Relaxed surfaces of CrSBr (P-3m1)

Miller indices refer to the conventional cell with roughly a = 3.5 Å, c = 12.0 Å. A slab's termination, or an adsorbate's site, needn't be the most stable one. Unless it was free, the lattice is the bulk crystal's, which may come from another functional.

A (0001) slab (2 Br, 2 Cr and 2 S atoms, net moment 6 μB), relaxed in r2SCAN+rVV10:
6
Lattice="3.5075 0 0 -1.7537 3.0376 0 0 0 22.9336" pbc="T T F"
Br 0 2.025 7.14
Cr 0 0 8.786
S 1.754 1.013 9.978
S 0 2.025 12.956
Cr 0 0 14.148
Br 1.754 1.013 15.794

A (0001) slab (2 Br, 2 Cr and 2 S atoms, net moment 6 μB), relaxed in r2SCAN+rVV10:
6
Lattice="3.5075 0 0 -1.7537 3.0376 0 0 0 23.2623" pbc="T T F"
S 0 2.025 7.133
Cr 0 0 8.326
Br 1.754 1.013 9.973
Br 0 2.025 13.289
Cr 0 0 14.936
S 1.754 1.013 16.129
